Relaxed point defects in TaCuPd2 (Pmmn)

Each is one defect in a periodic cell, named by the atoms that it adds and removes. Nearby atoms may have rearranged, and its site needn't be the most stable one. Unless it was free, the lattice is the bulk crystal's, which may come from another functional.

One Pd vacancy (Cu16Pd31Ta16), relaxed in r2SCAN:
63
Lattice="5.4405 -9.0842 0 0 -18.1684 0 -10.881 9.0842 -9.419" pbc="T T T"
Pd -6.822 -13.611 -8.594
Pd -6.913 -9.084 -8.588
Pd -6.822 -4.558 -8.594
Pd -9.518 -4.549 -8.605
Pd -9.537 0 -8.604
Pd -6.766 0 -8.61
Pd -9.518 4.549 -8.605
Cu -5.435 -15.916 -7.883
Cu -5.441 -11.36 -7.876
Cu -5.441 -6.808 -7.876
Cu -5.435 -2.253 -7.883
Ta -8.164 -11.315 -7.805
Ta -8.164 -6.854 -7.805
Ta -8.156 -2.268 -7.809
Ta -8.156 2.268 -7.809
Ta -5.437 0 -6.388
Cu -2.741 -18.168 -6.262
Ta -5.443 -13.631 -6.325
Cu -2.724 -13.637 -6.264
Ta -5.468 -9.084 -6.342
Cu -2.726 -9.084 -6.266
Ta -5.443 -4.538 -6.325
Cu -2.724 -4.532 -6.264
Pd -1.35 -20.446 -5.524
Pd -4.095 -15.912 -5.547
Pd -1.35 -15.89 -5.524
Pd -4.094 -11.359 -5.534
Pd -1.356 -11.358 -5.533
Pd -4.094 -6.809 -5.534
Pd -1.356 -6.811 -5.533
Pd -4.095 -2.256 -5.547
Pd -1.354 -18.168 -3.867
Pd -4.063 -13.633 -3.89
Pd -1.362 -13.623 -3.886
Pd -4.068 -9.084 -3.892
Pd -1.357 -9.084 -3.919
Pd -4.063 -4.535 -3.89
Pd -1.362 -4.545 -3.886
Pd -4.069 0 -3.891
Cu 0.009 -20.439 -3.158
Cu 0.009 -15.898 -3.158
Cu 0.002 -11.36 -3.169
Cu 0.002 -6.808 -3.169
Ta -2.715 -15.901 -3.094
Ta -2.716 -11.347 -3.091
Ta -2.716 -6.821 -3.091
Ta -2.715 -2.268 -3.094
Ta 0.027 -18.168 -1.586
Ta 0.006 -13.64 -1.608
Ta -0.014 -9.084 -1.624
Ta 0.006 -4.529 -1.608
Cu 2.725 -22.715 -1.543
Cu 2.714 -18.168 -1.536
Cu 2.725 -13.622 -1.543
Cu 2.72 -9.084 -1.546
Pd 4.102 -24.984 -0.808
Pd 1.362 -20.382 -0.782
Pd 4.086 -20.427 -0.821
Pd 1.362 -15.955 -0.782
Pd 4.086 -15.91 -0.821
Pd 1.352 -11.355 -0.822
Pd 4.102 -11.353 -0.808
Pd 1.352 -6.814 -0.822
